Relaxed structures: P3221 SiO2(01-11) on Pm-3m CsPbF3(110)

2 cells of SiO2(01-11) on 2 of CsPbF3(110), with [2-1-10] along [001]; the film is strained by −0.7% and −1.5% in the plane and +0.5% along its normal. The learned potential PET-MAD placed the film on the substrate, for up to three pairs of terminations. DFT then relaxed up to 6 Å on each side of the interface, with the rest of the substrate held and the rest of the film rigid, and the same atoms of each slab alone.

The interface (12 Cs, 36 F, 72 O, 12 Pb and 36 Si atoms), relaxed in r2SCAN+rVV10:
168
Lattice="4.8015 0 0 0 13.5806 0 0 0 53.76" pbc="T T F"
F 2.4 2.374 7.429
F 2.4 9.165 7.429
Pb 2.396 0.246 8.152
Pb 2.396 7.036 8.152
Cs 4.8 3.562 8.446
Cs 4.8 10.352 8.446
F 0.002 0.367 8.538
F 0.002 7.157 8.538
F 2.386 5.195 9.861
F 2.386 11.985 9.861
F 2.399 1.35 10.073
F 2.399 8.141 10.073
Pb 2.408 3.43 11.544
Pb 2.408 10.22 11.544
Cs 0.004 0.016 11.594
Cs 0.004 6.806 11.594
F 0.018 3.486 11.75
F 0.018 10.277 11.75
F 2.401 1.698 13.231
F 2.401 5.093 13.231
F 2.401 8.488 13.231
F 2.401 11.883 13.231
F 0 0 14.928
Pb 2.401 0 14.928
Cs 0 3.395 14.928
F 0 6.79 14.928
Pb 2.401 6.79 14.928
Cs 0 10.185 14.928
F 2.401 1.698 16.626
F 2.401 5.093 16.626
F 2.401 8.488 16.626
F 2.401 11.883 16.626
Cs 0 0 18.324
F 0 3.395 18.324
Pb 2.401 3.395 18.324
Cs 0 6.79 18.324
F 0 10.185 18.324
Pb 2.401 10.185 18.324
F 2.401 1.698 20.021
F 2.401 5.093 20.021
F 2.401 8.488 20.021
F 2.401 11.883 20.021
F 4.671 6.41 21.419
F 0.133 13.243 21.355
Cs 0.14 10.148 21.482
Cs 4.64 3.326 21.57
Pb 2.352 6.634 21.742
Pb 2.428 13.444 21.718
F 2.162 4.677 22.994
F 2.703 11.484 22.999
F 1.591 1.034 23.933
F 2.959 7.759 24.066
F 0.488 9.441 24.339
F 3.922 2.565 24.566
Pb 1.683 2.97 25.021
Pb 3.136 9.755 25
Cs 4.077 13.376 25.137
Cs 0.534 6.643 25.254
F 3.518 4.464 26.536
F 1.048 11.207 26.559
O 1.538 1.82 27.012
O 3.794 8.722 26.983
O 4.438 0.37 28.139
Si 3.771 4.354 28.119
O 2.028 7.152 28.133
Si 1.321 11.152 28.141
Si 0.612 1.691 28.281
Si 2.944 8.512 28.295
O 4.777 5.584 28.385
O 2.352 12.371 28.371
O 4.37 2.943 28.49
O 1.879 9.733 28.563
O 2.352 4.616 28.815
O 4.717 11.43 28.851
Si 1.43 5.942 28.995
Si 3.795 12.757 28.995
O 1.377 1.557 29.719
O 3.762 8.362 29.701
O 1.338 6.321 30.546
O 3.697 13.152 30.543
Si 1.291 1.852 31.304
Si 3.697 8.646 31.29
O 4.243 4.769 31.492
O 1.843 11.561 31.496
O 2.191 3.144 31.692
O 4.601 9.932 31.684
O 4.594 2.169 31.81
Si 0.37 6.055 31.808
O 2.202 8.958 31.814
Si 2.758 12.855 31.818
O 1.813 0.548 32.107
O 4.232 7.337 32.073
Si 3.685 3.439 32.222
Si 1.289 10.228 32.222
O 1.313 5.791 33.082
O 3.714 12.581 33.082
O 3.713 3.674 33.827
O 1.312 10.465 33.827
Si 1.295 6.043 34.678
Si 3.696 12.833 34.678
O 1.846 2.161 34.839
O 4.247 8.951 34.839
O 4.609 0.538 35.032
O 2.208 7.328 35.032
Si 2.787 3.441 35.125
Si 0.386 10.232 35.125
O 4.609 6.347 35.214
O 2.209 13.137 35.214
O 1.851 4.724 35.413
O 4.252 11.515 35.413
Si 1.294 0.84 35.57
Si 3.695 7.63 35.57
O 3.714 3.205 36.421
O 1.313 9.995 36.421
O 1.312 1.089 37.167
O 3.713 7.879 37.167
Si 3.696 3.457 38.018
Si 1.295 10.248 38.018
O 1.846 6.366 38.178
O 4.247 13.156 38.178
O 4.609 4.743 38.371
O 2.208 11.533 38.371
Si 0.386 0.856 38.464
Si 2.787 7.646 38.464
O 2.209 3.761 38.554
O 4.609 10.552 38.554
O 4.252 2.139 38.752
O 1.851 8.929 38.752
Si 1.294 5.044 38.909
Si 3.695 11.835 38.909
O 1.313 0.62 39.761
O 3.714 7.41 39.761
O 1.312 5.293 40.506
O 3.713 12.084 40.506
Si 1.301 0.889 41.351
O 4.182 3.807 41.362
Si 3.702 7.679 41.351
O 1.781 10.597 41.362
O 2.235 2.148 41.659
O 4.636 8.938 41.659
Si 0.354 5.019 41.761
Si 2.755 11.81 41.761
O 4.628 1.208 41.903
O 2.227 7.998 41.903
Si 3.701 2.514 42.213
O 4.259 6.354 42.187
Si 1.3 9.304 42.213
O 1.859 13.145 42.187
O 1.258 4.628 43.024
O 3.659 11.419 43.024
O 3.745 2.91 43.756
O 1.345 9.7 43.756
O 1.839 1.403 44.525
O 4.24 8.194 44.525
Si 1.413 4.975 44.593
O 2.322 6.335 44.603
Si 3.813 11.765 44.593
O 4.722 13.125 44.603
Si 3.832 6.713 44.673
Si 1.431 13.503 44.673
O 4.77 5.527 45.122
O 2.37 12.317 45.122
Si 2.99 2.494 45.18
Si 0.59 9.284 45.18
O 2.022 3.812 45.461
O 4.423 10.602 45.461
O 3.846 1.902 46.297
O 1.446 8.692 46.297

The strained slab of P3221 SiO2(01-11) alone (72 O and 36 Si atoms), relaxed in r2SCAN+rVV10:
108
Lattice="4.8015 0 0 0 13.5806 0 0 0 32" pbc="T T F"
O 4.511 3.08 6.577
O 2.11 9.871 6.577
O 2.197 4.768 7.233
O 4.598 11.557 7.232
O 3.975 0.567 7.373
O 1.575 7.358 7.372
Si 3.666 4.17 7.516
Si 1.264 10.959 7.516
O 4.552 5.498 7.733
O 2.151 12.287 7.733
Si 4.538 1.997 7.843
Si 2.137 8.787 7.842
Si 1.294 5.888 7.987
Si 3.695 12.678 7.987
O 3.555 3.018 8.696
O 1.153 9.807 8.695
O 1.053 1.79 8.766
O 3.454 8.58 8.765
O 1.521 5.947 9.592
O 3.921 12.736 9.592
Si 1.26 1.815 10.398
Si 3.66 8.605 10.398
O 4.305 4.635 10.655
O 1.903 11.425 10.656
O 1.938 0.43 10.846
Si 0.47 5.905 10.844
O 4.339 7.221 10.846
Si 2.871 12.695 10.844
O 2.165 3.043 10.931
O 4.565 9.833 10.93
O 4.607 2.006 11.089
O 2.205 8.796 11.088
Si 3.695 3.326 11.373
Si 1.294 10.116 11.373
O 1.311 5.781 12.21
O 3.712 12.571 12.21
O 3.71 3.664 12.955
O 1.31 10.455 12.955
Si 1.292 6.033 13.806
Si 3.693 12.823 13.806
O 1.843 2.151 13.966
O 4.244 8.941 13.966
O 4.606 0.528 14.16
O 2.205 7.318 14.16
Si 2.784 3.431 14.252
O 4.607 6.337 14.342
Si 0.384 10.222 14.252
O 2.206 13.127 14.342
O 1.849 4.715 14.54
O 4.25 11.505 14.54
Si 1.291 0.83 14.697
Si 3.692 7.62 14.697
O 3.712 3.195 15.549
O 1.311 9.986 15.549
O 1.31 1.079 16.294
O 3.71 7.869 16.294
Si 3.693 3.447 17.145
Si 1.292 10.238 17.145
O 1.843 6.356 17.306
O 4.244 13.146 17.306
O 4.606 4.733 17.499
O 2.205 11.523 17.499
Si 0.384 0.846 17.592
Si 2.784 7.636 17.592
O 2.206 3.751 17.681
O 4.607 10.541 17.681
O 4.25 2.129 17.88
O 1.849 8.919 17.88
Si 1.291 5.034 18.037
Si 3.692 11.825 18.037
O 1.311 0.61 18.889
O 3.712 7.4 18.889
O 1.31 5.283 19.634
O 3.71 12.074 19.634
Si 1.299 0.879 20.479
O 4.179 3.797 20.489
Si 3.699 7.669 20.479
O 1.778 10.587 20.489
O 2.233 2.138 20.787
O 4.634 8.928 20.787
Si 0.351 5.009 20.889
Si 2.752 11.8 20.889
O 4.625 1.198 21.031
O 2.225 7.988 21.031
Si 3.699 2.504 21.341
O 4.257 6.344 21.315
Si 1.298 9.294 21.341
O 1.856 13.135 21.315
O 1.255 4.618 22.151
O 3.656 11.409 22.151
O 3.743 2.9 22.884
O 1.342 9.69 22.884
O 1.837 1.393 23.653
Si 1.41 4.965 23.721
O 2.319 6.325 23.731
O 4.237 8.184 23.653
Si 3.811 11.755 23.721
O 4.72 13.115 23.731
Si 3.829 6.703 23.801
Si 1.428 13.493 23.801
Si 2.988 2.483 24.308
O 4.768 5.517 24.25
Si 0.587 9.274 24.308
O 2.367 12.307 24.25
O 2.019 3.802 24.588
O 4.42 10.592 24.588
O 3.844 1.892 25.425
O 1.443 8.682 25.425
